Relaxed structures from a DFT study of interstitial Ni inside the layer in free-standing monolayer InSe

They can include metastable forms and reference structures, such as a clean host or a free molecule. Learned potentials proposed many of the starting structures, and made any amorphous part.

A slab (In72NiSe72), relaxed in HSE06:
145
Lattice="24.2335 0 0 -12.1167 20.9868 0 0 0 21" pbc="T T F"
Se 8.078 2.333 7.846
Se 12.118 2.333 7.847
Se -0.006 2.352 7.803
Se 20.2 2.356 7.807
Se 2.023 5.836 7.841
Se 6.06 5.829 7.846
Se 10.098 5.83 7.848
Se 14.136 5.83 7.849
Se 18.172 5.836 7.845
Se -4.038 9.329 7.845
Se 0 9.329 7.844
Se 4.04 9.328 7.846
Se 8.08 9.329 7.849
Se 12.116 9.329 7.85
Se 16.156 9.328 7.848
Se -6.056 12.825 7.845
Se -2.019 12.825 7.846
Se 2.019 12.825 7.844
Se 6.057 12.821 7.847
Se 14.14 12.821 7.847
Se -4.037 16.322 7.845
Se -0.001 16.322 7.844
Se 8.057 16.319 7.811
Se 12.14 16.317 7.806
Se -10.081 19.804 7.804
Se -6.052 19.82 7.844
Se -2.019 19.821 7.845
Se 2.013 19.821 7.842
Se 6.042 19.805 7.802
Se 4.032 2.327 7.859
Se 16.163 2.329 7.861
Se -2.019 5.828 7.859
Se 10.098 12.835 7.865
Se -8.078 16.324 7.858
Se 4.041 16.324 7.857
Se 10.095 19.822 8.112
In 8.08 0.001 9.1
In 12.115 0.001 9.099
In 0.14 0.079 9.125
In 20.055 0.08 9.126
In 2.004 3.502 9.094
In 6.058 3.497 9.1
In 10.097 3.498 9.1
In 14.137 3.498 9.102
In 18.189 3.504 9.1
In 22.216 3.486 9.099
In -4.042 6.999 9.101
In 0.005 6.999 9.099
In 4.04 6.997 9.098
In 8.078 6.996 9.102
In 12.117 6.996 9.102
In 16.155 6.997 9.102
In -6.057 10.494 9.1
In -2.019 10.494 9.099
In 2.02 10.494 9.099
In 6.059 10.492 9.102
In 10.098 10.495 9.105
In 14.137 10.492 9.103
In -8.076 13.987 9.102
In -4.038 13.991 9.1
In 0.001 13.991 9.099
In 4.038 13.987 9.101
In 8.067 14.002 9.103
In 12.129 14.003 9.101
In 10.101 17.331 9.128
In -6.053 17.49 9.1
In -2.019 17.489 9.099
In 2.015 17.49 9.098
In 6.067 17.497 9.098
In 14.127 17.495 9.099
In -8.081 20.971 9.097
In 4.043 20.971 9.096
Ni 10.111 19.819 10.504
In 8.08 0 11.898
In 12.115 0.001 11.898
In 0.139 0.077 11.875
In 20.057 0.081 11.875
In 2.005 3.501 11.897
In 6.058 3.497 11.897
In 10.098 3.498 11.9
In 14.137 3.498 11.9
In 18.19 3.502 11.903
In 22.213 3.486 11.901
In -4.042 6.999 11.899
In 0.003 6.999 11.897
In 4.041 6.996 11.897
In 8.078 6.996 11.901
In 12.117 6.996 11.902
In 16.154 6.997 11.9
In -6.058 10.493 11.9
In -2.019 10.494 11.898
In 2.019 10.493 11.898
In 6.059 10.491 11.901
In 10.097 10.494 11.903
In 14.137 10.491 11.902
In -8.076 13.986 11.899
In -4.038 13.991 11.899
In 0 13.991 11.898
In 4.039 13.986 11.899
In 8.067 14.002 11.906
In 12.128 14.001 11.904
In 10.099 17.33 11.879
In -6.053 17.49 11.898
In -2.019 17.488 11.898
In 2.015 17.49 11.896
In 6.07 17.493 11.901
In 14.127 17.495 11.901
In -8.081 20.97 11.9
In 4.042 20.973 11.899
Se 10.095 19.822 12.893
Se 4.031 2.327 13.136
Se 16.163 2.327 13.14
Se -2.019 5.828 13.141
Se 10.098 12.833 13.143
Se -8.078 16.324 13.141
Se 4.04 16.323 13.14
Se 8.077 2.332 13.152
Se 12.117 2.332 13.154
Se -0.006 2.353 13.191
Se 20.2 2.355 13.197
Se 2.022 5.834 13.151
Se 6.058 5.828 13.153
Se 10.097 5.829 13.154
Se 14.137 5.829 13.155
Se 18.173 5.835 13.156
Se -4.038 9.329 13.154
Se 0 9.329 13.153
Se 4.038 9.327 13.152
Se 8.078 9.327 13.156
Se 12.117 9.327 13.156
Se 16.157 9.328 13.155
Se -6.056 12.825 13.154
Se -2.019 12.825 13.152
Se 2.018 12.824 13.153
Se 6.055 12.82 13.157
Se 14.141 12.82 13.157
Se -4.037 16.322 13.154
Se 0 16.322 13.153
Se 8.057 16.318 13.198
Se 12.141 16.316 13.197
Se -10.08 19.804 13.196
Se -6.052 19.82 13.154
Se -2.019 19.82 13.152
Se 2.014 19.82 13.152
Se 6.041 19.804 13.192

A slab (In72NiSe72, charge -1, net moment 1 μB), relaxed in r2SCAN+rVV10:
145
Lattice="24.0428 0 0 -12.0214 20.8217 0 0 0 21" pbc="T T F"
Se 10.018 19.663 7.387
Se -0.004 2.314 7.485
Se 4.011 2.313 7.469
Se 8.015 2.311 7.493
Se 12.02 2.311 7.493
Se 16.024 2.314 7.469
Se 20.039 2.314 7.486
Se -2.004 5.785 7.468
Se 2.004 5.781 7.484
Se 6.011 5.782 7.491
Se 10.018 5.78 7.492
Se 14.024 5.781 7.491
Se 18.032 5.78 7.484
Se 4.008 9.25 7.488
Se 8.013 9.25 7.488
Se 12.022 9.25 7.488
Se 16.028 9.25 7.488
Se -4.008 9.252 7.483
Se 0 9.252 7.483
Se -6.009 12.72 7.482
Se -2.004 12.722 7.486
Se 2.002 12.72 7.482
Se 6.01 12.721 7.481
Se 10.018 12.717 7.464
Se 14.025 12.721 7.48
Se -8.01 16.191 7.466
Se -4.005 16.192 7.484
Se -0.002 16.192 7.484
Se 4.003 16.191 7.467
Se 8.009 16.195 7.481
Se 12.026 16.194 7.481
Se -10.016 19.659 7.485
Se -6.01 19.663 7.484
Se -2.004 19.664 7.491
Se 2.003 19.663 7.484
Se 6.01 19.659 7.486
In 8.022 13.888 8.748
In 12.013 13.887 8.748
In 3.997 0.001 8.753
In 16.038 0.001 8.753
In -2.004 3.47 8.759
In 2.001 3.457 8.753
In 6.003 3.463 8.761
In 10.018 3.466 8.768
In 14.033 3.463 8.762
In 18.035 3.457 8.753
In -4.001 6.932 8.754
In -0.007 6.932 8.754
In 4.002 6.935 8.764
In 8.013 6.939 8.766
In 12.022 6.939 8.766
In 16.034 6.935 8.764
In -6.01 10.409 8.758
In -2.004 10.406 8.759
In 2.003 10.409 8.759
In 6.01 10.414 8.762
In 10.018 10.418 8.756
In 14.025 10.414 8.761
In -8.016 13.887 8.751
In -4.009 13.879 8.759
In 0.002 13.879 8.759
In 4.008 13.887 8.752
In -10.017 17.348 8.756
In -6.018 17.346 8.754
In -2.004 17.348 8.761
In 2.011 17.346 8.755
In 6.01 17.348 8.757
In 10.017 17.354 8.78
In -4.012 20.816 8.766
In 0.005 20.816 8.766
In 8.021 20.815 8.782
In 12.015 20.816 8.781
Ni 10.019 19.661 9.946
In 1.977 3.422 11.533
In 18.058 3.422 11.533
In 22.039 3.448 11.538
In 5.996 3.46 11.547
In 14.039 3.459 11.547
In -0.005 6.924 11.54
In 3.995 6.928 11.549
In 16.041 6.928 11.549
In 20.041 6.924 11.541
In -2.004 10.404 11.544
In 2.004 10.408 11.543
In 6.013 10.424 11.547
In 10.018 10.425 11.542
In 14.023 10.423 11.547
In 18.031 10.408 11.543
In -4.011 13.88 11.544
In 0.003 13.88 11.544
In 4.016 13.89 11.538
In 8.041 13.925 11.528
In 11.995 13.925 11.528
In 16.019 13.889 11.537
In -2.004 17.35 11.545
In -6.025 17.351 11.54
In 2.018 17.351 11.541
In 6.028 17.358 11.536
In 14.008 17.358 11.535
In -8.066 20.819 11.533
In 4.058 20.819 11.534
In 10.018 3.465 11.553
In 8.011 6.94 11.55
In 12.024 6.94 11.55
In -4.021 20.813 11.551
In 0.014 20.813 11.552
In 10.018 17.726 11.724
In 8.341 20.629 11.725
In 11.694 20.629 11.725
Se -0.02 2.255 12.782
Se 3.997 2.305 12.821
Se 8.009 2.31 12.821
Se 12.027 2.31 12.822
Se 16.039 2.305 12.822
Se 20.055 2.255 12.782
Se -2.004 5.772 12.819
Se 1.993 5.755 12.808
Se 6.007 5.778 12.82
Se 10.018 5.782 12.824
Se 14.028 5.778 12.82
Se 18.042 5.755 12.809
Se -4.009 9.245 12.814
Se 0.001 9.245 12.814
Se 4.009 9.251 12.817
Se 8.016 9.258 12.818
Se 12.019 9.258 12.818
Se 16.027 9.251 12.817
Se -6.018 12.724 12.813
Se -2.004 12.722 12.816
Se 2.01 12.724 12.814
Se 6.029 12.744 12.804
Se 10.018 12.734 12.816
Se 14.007 12.744 12.804
Se -8.023 16.196 12.816
Se -4.012 16.196 12.815
Se 0.005 16.196 12.815
Se 4.015 16.196 12.817
Se 8.051 16.236 12.782
Se 11.984 16.236 12.782
Se -10.074 19.671 12.781
Se -6.039 19.665 12.809
Se -2.004 19.663 12.82
Se 2.031 19.666 12.81
Se 6.067 19.672 12.781
Se 10.017 19.664 13.613

A slab (In72NiSe72, charge -1, net moment 1 μB), relaxed in r2SCAN+rVV10:
145
Lattice="24.0428 0 0 -12.0214 20.8217 0 0 0 21" pbc="T T F"
Se 0.123 2.383 7.486
Se 19.914 2.38 7.488
Se 10.016 19.521 7.487
Se 8.013 2.309 7.832
Se 12.023 2.309 7.831
Se 6.018 5.786 7.822
Se 10.017 5.779 7.833
Se 14.017 5.786 7.821
Se -4 9.233 7.822
Se -0.008 9.233 7.823
Se 4.004 9.252 7.831
Se 8.011 9.253 7.834
Se 12.023 9.253 7.833
Se 16.031 9.252 7.831
Se -6.014 12.721 7.84
Se -2.004 12.715 7.835
Se 2.006 12.72 7.841
Se 6.009 12.724 7.832
Se 10.017 12.713 7.821
Se 14.026 12.724 7.831
Se -8.027 16.209 7.823
Se -4.014 16.196 7.835
Se 0.006 16.196 7.835
Se 4.019 16.208 7.822
Se -6.032 19.666 7.823
Se -2.004 19.667 7.841
Se 2.023 19.665 7.822
Se 4.005 2.333 7.856
Se 16.031 2.332 7.853
Se 2.02 5.77 7.855
Se 18.015 5.769 7.853
Se 8.033 16.183 7.854
Se 12.002 16.184 7.855
Se -2.004 5.67 7.964
Se -10.116 19.719 7.965
Se 6.107 19.718 7.967
In 20.294 0.146 8.944
In 23.784 0.148 8.941
In 22.04 3.171 8.942
In 3.992 0.018 9.116
In 16.042 0.018 9.115
In 1.914 3.418 9.089
In 18.121 3.417 9.088
In 6.011 3.477 9.109
In 10.018 3.461 9.105
In 14.025 3.477 9.108
In 0.01 6.916 9.116
In 4.015 6.935 9.109
In 8.012 6.937 9.106
In 12.023 6.937 9.105
In 16.021 6.933 9.108
In 20.025 6.916 9.115
In -5.998 10.394 9.104
In -2.004 10.391 9.104
In 1.991 10.394 9.104
In 6.004 10.412 9.106
In 10.018 10.41 9.105
In 14.031 10.412 9.105
In -8.021 13.897 9.104
In -4.007 13.879 9.105
In -0.001 13.879 9.105
In 4.013 13.897 9.104
In 8.021 13.874 9.109
In 12.013 13.874 9.109
In -2.004 17.349 9.105
In -6.026 17.358 9.104
In 2.019 17.358 9.104
In 6.035 17.351 9.115
In 14 17.352 9.116
In 10.017 17.451 9.088
In -4.026 20.816 9.104
In 0.019 20.816 9.104
Ni 22.04 1.156 10.502
In 3.992 0.018 11.884
In 16.042 0.018 11.884
In 1.914 3.418 11.912
In 18.12 3.417 11.912
In 6.011 3.477 11.889
In 10.018 3.461 11.89
In 14.025 3.477 11.888
In 0.009 6.916 11.885
In 4.015 6.935 11.889
In 8.013 6.937 11.889
In 12.023 6.937 11.889
In 16.021 6.934 11.888
In 20.025 6.916 11.884
In -5.998 10.394 11.892
In -2.004 10.391 11.892
In 1.991 10.394 11.892
In 6.004 10.412 11.89
In 10.018 10.41 11.889
In 14.031 10.412 11.889
In -8.021 13.897 11.892
In -4.008 13.879 11.889
In -0.001 13.879 11.889
In 4.013 13.897 11.892
In 8.021 13.874 11.889
In 12.013 13.874 11.888
In -2.004 17.349 11.889
In -6.026 17.358 11.892
In 2.018 17.358 11.891
In 6.035 17.351 11.884
In 14 17.352 11.885
In 10.017 17.451 11.911
In -4.027 20.817 11.892
In 0.019 20.816 11.892
In 20.291 0.146 12.058
In 23.785 0.147 12.059
In 22.039 3.172 12.06
Se -2.004 5.671 13.036
Se -10.115 19.718 13.035
Se 6.106 19.718 13.034
Se 4.006 2.333 13.144
Se 16.029 2.332 13.145
Se 2.021 5.771 13.145
Se 18.014 5.77 13.145
Se 8.032 16.183 13.146
Se 12.002 16.183 13.145
Se 8.014 2.31 13.166
Se 12.023 2.31 13.164
Se 6.019 5.787 13.176
Se 10.018 5.78 13.161
Se 14.016 5.787 13.174
Se -4 9.234 13.175
Se -0.008 9.235 13.175
Se 4.005 9.253 13.166
Se 8.012 9.253 13.161
Se 12.023 9.253 13.161
Se 16.031 9.252 13.164
Se -6.014 12.72 13.154
Se -2.004 12.716 13.159
Se 2.006 12.72 13.154
Se 6.009 12.724 13.165
Se 10.017 12.712 13.175
Se 14.026 12.724 13.164
Se -8.026 16.207 13.175
Se -4.013 16.196 13.159
Se 0.005 16.196 13.159
Se 4.018 16.208 13.175
Se -6.03 19.665 13.175
Se -2.004 19.667 13.154
Se 2.022 19.665 13.175
Se 0.122 2.383 13.514
Se 19.913 2.381 13.513
Se 10.015 19.521 13.512

A slab (In72NiSe72, charge -1, net moment 1 μB), relaxed in HSE06:
145
Lattice="24.2335 0 0 -12.1167 20.9868 0 0 0 21" pbc="T T F"
Se 10.096 19.821 7.432
Se 0.01 2.333 7.716
Se 4.051 2.34 7.668
Se 8.08 2.332 7.693
Se 12.115 2.332 7.694
Se 16.144 2.339 7.67
Se 20.185 2.333 7.718
Se -2.02 5.83 7.67
Se 2.019 5.83 7.686
Se 6.059 5.832 7.693
Se 10.097 5.83 7.693
Se 14.136 5.831 7.694
Se 18.175 5.829 7.687
Se -4.039 9.326 7.687
Se 0 9.327 7.687
Se 4.039 9.327 7.69
Se 8.076 9.326 7.693
Se 12.118 9.326 7.693
Se 16.155 9.327 7.69
Se -6.06 12.825 7.687
Se -2.02 12.826 7.685
Se 2.02 12.826 7.687
Se 6.058 12.825 7.687
Se 10.097 12.811 7.668
Se 14.136 12.826 7.686
Se -8.077 16.323 7.669
Se -4.039 16.324 7.686
Se 0.001 16.325 7.688
Se 4.038 16.323 7.669
Se 8.082 16.314 7.717
Se 12.112 16.314 7.715
Se -10.091 19.829 7.717
Se -6.059 19.821 7.687
Se -2.019 19.822 7.69
Se 2.02 19.821 7.687
Se 6.053 19.829 7.718
In 4.056 0.023 8.945
In 8.077 -0.002 8.945
In 16.139 0.021 8.947
In 2.046 3.502 8.945
In 6.06 3.499 8.943
In 10.097 3.498 8.947
In 14.135 3.499 8.944
In 18.149 3.502 8.946
In -4.033 6.991 8.938
In -0.006 6.992 8.937
In 4.036 6.996 8.945
In 8.078 6.996 8.947
In 12.117 6.995 8.947
In 16.158 6.996 8.946
In -6.058 10.494 8.94
In -2.02 10.494 8.94
In 2.019 10.494 8.94
In 6.057 10.495 8.945
In 10.097 10.491 8.943
In 14.138 10.496 8.945
In -8.079 13.998 8.937
In -4.039 13.992 8.939
In 0 13.992 8.94
In 4.039 13.999 8.937
In 8.088 13.966 8.944
In 12.107 13.967 8.944
In -10.086 17.481 8.949
In -6.064 17.486 8.937
In -2.02 17.489 8.94
In 2.026 17.487 8.938
In 10.097 17.559 8.861
In 0.001 20.985 8.946
In 8.138 20.952 8.864
In 12.057 20.952 8.861
In -2.019 3.511 8.95
In 6.047 17.482 8.951
Ni 10.099 19.82 10.054
In 4.015 0.013 11.739
In 16.18 0.011 11.741
In -2.019 3.495 11.738
In 2.017 3.472 11.739
In 6.053 3.495 11.747
In 10.097 3.497 11.749
In 14.142 3.494 11.747
In 18.177 3.472 11.741
In -4.033 6.985 11.741
In -0.006 6.986 11.741
In 4.031 6.99 11.748
In 8.077 6.996 11.748
In 12.118 6.996 11.749
In 16.164 6.989 11.749
In -6.059 10.493 11.741
In -2.019 10.492 11.741
In 2.02 10.493 11.741
In 6.059 10.503 11.748
In 10.097 10.5 11.746
In 14.135 10.504 11.748
In -8.084 14.001 11.74
In -4.041 13.992 11.741
In 0.001 13.992 11.741
In 4.044 14.001 11.741
In 8.1 14.005 11.739
In 12.094 14.006 11.738
In -10.1 17.49 11.737
In -6.069 17.489 11.74
In -2.02 17.49 11.741
In 2.031 17.489 11.741
In 6.061 17.49 11.739
In -4.048 20.983 11.748
In 0.009 20.983 11.748
In 10.098 17.795 11.824
In 8.345 20.832 11.826
In 11.851 20.833 11.824
Se -0.012 2.268 12.929
Se 20.208 2.269 12.929
Se 8.126 16.365 12.927
Se 12.068 16.365 12.928
Se -10.158 19.841 12.927
Se 6.12 19.841 12.93
Se 4.038 2.332 13.01
Se 8.075 2.331 12.999
Se 12.119 2.33 12.998
Se 16.157 2.331 13.011
Se -2.019 5.822 13.004
Se 2.01 5.811 12.991
Se 6.056 5.828 12.998
Se 10.097 5.83 13.002
Se 14.139 5.828 12.999
Se 18.185 5.811 12.993
Se -4.039 9.322 12.991
Se 0 9.323 12.991
Se 4.039 9.328 12.996
Se 8.078 9.331 12.998
Se 12.117 9.331 12.998
Se 16.155 9.328 12.996
Se -6.063 12.828 12.99
Se -2.02 12.826 12.993
Se 2.024 12.827 12.991
Se 6.069 12.843 12.991
Se 10.098 12.827 13.01
Se 14.125 12.844 12.991
Se -8.084 16.327 13.003
Se -4.043 16.326 12.991
Se 0.004 16.327 12.991
Se 4.045 16.327 13.004
Se -6.08 19.822 12.991
Se -2.019 19.821 12.996
Se 2.04 19.822 12.992
Se 10.098 19.82 13.568

A slab (In72NiSe72, charge -2), relaxed in r2SCAN+rVV10:
145
Lattice="24.0428 0 0 -12.0214 20.8217 0 0 0 21" pbc="T T F"
Se 0.172 2.414 7.342
Se 19.857 2.41 7.342
Se 10.011 19.465 7.345
Se 8.009 2.311 7.834
Se 12.019 2.311 7.833
Se 6.017 5.789 7.821
Se 10.015 5.781 7.839
Se 14.013 5.789 7.821
Se -4.001 9.228 7.829
Se -0.013 9.226 7.828
Se 4.002 9.254 7.833
Se 8.009 9.256 7.84
Se 12.021 9.256 7.839
Se 16.03 9.254 7.834
Se -6.019 12.721 7.849
Se -2.006 12.716 7.842
Se 2.005 12.722 7.848
Se 6.006 12.726 7.833
Se 10.015 12.715 7.822
Se 14.023 12.729 7.834
Se -8.035 16.217 7.831
Se -4.019 16.2 7.842
Se 0.004 16.198 7.84
Se 4.024 16.216 7.825
Se -6.042 19.67 7.831
Se -2.007 19.67 7.849
Se 2.027 19.671 7.825
Se 3.997 2.338 7.874
Se 16.033 2.338 7.868
Se 2.018 5.766 7.871
Se 18.012 5.764 7.871
Se 8.037 16.189 7.868
Se 11.994 16.19 7.873
Se -2.007 5.641 7.957
Se -10.145 19.737 7.961
Se 6.132 19.737 7.96
In 20.381 0.202 8.862
In 23.691 0.2 8.857
In 22.035 3.068 8.855
In 3.958 0.016 9.119
In 16.07 0.017 9.114
In 1.85 3.385 9.078
In 18.179 3.383 9.077
In 6.001 3.478 9.114
In 10.015 3.459 9.108
In 14.029 3.477 9.11
In -0.013 6.892 9.116
In 4.007 6.932 9.112
In 8.006 6.938 9.109
In 12.025 6.937 9.109
In 16.023 6.93 9.112
In 20.043 6.893 9.116
In -5.997 10.39 9.11
In -2.006 10.385 9.108
In 1.984 10.389 9.105
In 5.998 10.417 9.109
In 10.015 10.418 9.109
In 14.033 10.417 9.107
In -8.027 13.907 9.109
In -4.011 13.881 9.109
In -0.002 13.881 9.11
In 4.015 13.907 9.105
In 8.02 13.884 9.111
In 12.009 13.884 9.114
In -6.036 17.365 9.112
In -2.006 17.351 9.11
In 2.023 17.365 9.103
In 6.045 17.382 9.114
In 13.985 17.383 9.119
In 10.013 17.523 9.078
In -4.037 20.818 9.108
In 0.024 20.818 9.107
Ni 22.037 1.161 10.5
In 3.959 0.015 11.889
In 16.071 0.017 11.884
In 1.854 3.386 11.924
In 18.18 3.384 11.924
In 6.004 3.478 11.891
In 10.017 3.459 11.893
In 14.031 3.477 11.887
In -0.012 6.893 11.886
In 4.009 6.933 11.888
In 8.007 6.938 11.892
In 12.025 6.937 11.892
In 16.024 6.931 11.889
In 20.043 6.892 11.885
In -5.995 10.389 11.897
In -2.006 10.385 11.896
In 1.985 10.389 11.893
In 5.999 10.418 11.893
In 10.016 10.418 11.892
In 14.033 10.416 11.892
In -8.026 13.907 11.897
In -4.01 13.881 11.892
In -0.002 13.881 11.894
In 4.015 13.907 11.893
In 8.022 13.884 11.888
In 12.011 13.883 11.891
In -6.036 17.365 11.899
In -2.006 17.352 11.893
In 2.024 17.365 11.891
In 6.045 17.382 11.884
In 13.986 17.384 11.889
In 10.015 17.521 11.924
In -4.036 20.818 11.896
In 0.025 20.817 11.895
In 20.381 0.202 12.139
In 23.692 0.201 12.14
In 22.036 3.068 12.145
Se -2.006 5.64 13.044
Se -10.146 19.738 13.045
Se 6.133 19.737 13.037
Se 3.999 2.339 13.13
Se 16.034 2.338 13.13
Se 2.02 5.767 13.129
Se 18.013 5.765 13.13
Se 8.036 16.188 13.132
Se 11.994 16.188 13.133
Se 8.013 2.311 13.169
Se 12.023 2.311 13.166
Se 6.018 5.79 13.18
Se 10.016 5.781 13.162
Se 14.015 5.788 13.179
Se -3.999 9.226 13.175
Se -0.01 9.228 13.173
Se 4.002 9.255 13.167
Se 8.01 9.256 13.162
Se 12.022 9.256 13.161
Se 16.029 9.254 13.169
Se -6.017 12.722 13.154
Se -2.006 12.716 13.161
Se 2.007 12.721 13.153
Se 6.008 12.729 13.167
Se 10.015 12.714 13.18
Se 14.025 12.726 13.169
Se -8.036 16.216 13.177
Se -4.016 16.198 13.162
Se 0.006 16.2 13.16
Se 4.023 16.216 13.171
Se -6.04 19.672 13.177
Se -2.006 19.671 13.154
Se 2.03 19.67 13.172
Se 0.174 2.415 13.658
Se 19.859 2.411 13.658
Se 10.013 19.465 13.655

A slab (In72NiSe72, charge -2, net moment 2 μB), relaxed in r2SCAN+rVV10:
145
Lattice="24.0428 0 0 -12.0214 20.8217 0 0 0 21" pbc="T T F"
Se 0.113 2.38 7.477
Se 19.917 2.382 7.468
Se 10.017 19.527 7.467
Se 8.01 2.312 7.829
Se 12.022 2.312 7.827
Se 6.017 5.787 7.818
Se 10.016 5.781 7.831
Se 14.017 5.787 7.817
Se -4 9.232 7.818
Se -0.009 9.231 7.818
Se 4.003 9.25 7.83
Se 8.011 9.254 7.831
Se 12.022 9.254 7.83
Se 16.03 9.251 7.829
Se -6.016 12.722 7.838
Se -2.004 12.716 7.834
Se 2.007 12.721 7.839
Se 6.01 12.725 7.827
Se 10.017 12.715 7.817
Se 14.023 12.727 7.828
Se -8.03 16.213 7.819
Se -4.014 16.198 7.833
Se 0.005 16.198 7.831
Se 4.022 16.212 7.822
Se -6.035 19.668 7.819
Se -2.006 19.669 7.838
Se 2.026 19.669 7.822
Se 4.001 2.334 7.858
Se 16.031 2.334 7.856
Se 2.019 5.767 7.857
Se 18.014 5.768 7.853
Se 8.034 16.186 7.856
Se 12 16.187 7.854
Se -2.006 5.665 7.966
Se -10.123 19.723 7.961
Se 6.114 19.725 7.953
In 23.777 0.148 8.936
In 20.302 0.153 8.928
In 22.034 3.165 8.936
In 3.988 0.016 9.114
In 16.05 0.017 9.111
In 1.905 3.413 9.089
In 18.126 3.415 9.085
In 6.01 3.48 9.108
In 10.016 3.463 9.104
In 14.022 3.479 9.107
In 0.007 6.917 9.114
In 4.015 6.934 9.108
In 8.011 6.939 9.104
In 12.022 6.939 9.103
In 16.019 6.934 9.106
In 20.024 6.917 9.113
In -5.999 10.395 9.101
In -2.004 10.391 9.102
In 1.989 10.394 9.102
In 6.003 10.413 9.104
In 10.017 10.412 9.103
In 14.029 10.413 9.103
In -8.023 13.9 9.101
In -4.008 13.88 9.104
In -0.001 13.881 9.104
In 4.014 13.899 9.101
In 8.021 13.873 9.106
In 12.012 13.875 9.106
In -6.027 17.36 9.102
In -2.004 17.35 9.104
In 2.018 17.359 9.103
In 6.036 17.362 9.111
In 13.999 17.355 9.113
In 10.017 17.462 9.084
In -4.029 20.817 9.102
In 0.018 20.818 9.101
Ni 22.036 1.155 10.498
In 3.989 0.018 11.885
In 16.047 0.017 11.882
In 1.907 3.414 11.918
In 18.128 3.416 11.914
In 6.012 3.481 11.89
In 10.018 3.463 11.893
In 14.023 3.479 11.889
In 0.009 6.916 11.884
In 4.017 6.936 11.89
In 8.012 6.939 11.892
In 12.022 6.939 11.891
In 16.019 6.935 11.889
In 20.026 6.916 11.883
In -5.998 10.395 11.893
In -2.004 10.391 11.894
In 1.989 10.394 11.894
In 6.004 10.415 11.892
In 10.017 10.412 11.891
In 14.029 10.414 11.891
In -8.023 13.9 11.893
In -4.009 13.88 11.891
In -0.001 13.882 11.892
In 4.013 13.898 11.893
In 8.021 13.874 11.888
In 12.011 13.876 11.888
In -2.004 17.35 11.892
In -6.027 17.36 11.894
In 2.018 17.36 11.894
In 6.036 17.36 11.882
In 13.999 17.359 11.883
In 10.019 17.463 11.912
In -4.029 20.817 11.894
In 0.016 20.818 11.893
In 20.297 0.152 12.059
In 23.778 0.156 12.063
In 22.041 3.162 12.063
Se -2.004 5.663 13.031
Se -10.123 19.725 13.036
Se 6.113 19.725 13.039
Se 4.005 2.334 13.143
Se 16.032 2.335 13.14
Se 2.021 5.771 13.144
Se 18.014 5.77 13.144
Se 8.035 16.187 13.138
Se 12.001 16.187 13.142
Se 8.012 2.311 13.168
Se 12.023 2.312 13.169
Se 6.018 5.788 13.18
Se 10.017 5.781 13.164
Se 14.017 5.788 13.178
Se -4 9.232 13.177
Se -0.009 9.232 13.178
Se 4.004 9.253 13.167
Se 8.011 9.255 13.164
Se 12.022 9.255 13.165
Se 16.03 9.252 13.166
Se -6.017 12.722 13.156
Se -2.005 12.716 13.161
Se 2.007 12.721 13.157
Se 6.011 12.727 13.169
Se 10.017 12.715 13.178
Se 14.023 12.727 13.166
Se -8.03 16.213 13.176
Se -4.015 16.197 13.162
Se 0.006 16.198 13.165
Se 4.023 16.212 13.173
Se -6.035 19.668 13.178
Se -2.006 19.669 13.158
Se 2.025 19.67 13.173
Se 0.117 2.383 13.533
Se 19.921 2.379 13.525
Se 10.015 19.532 13.524
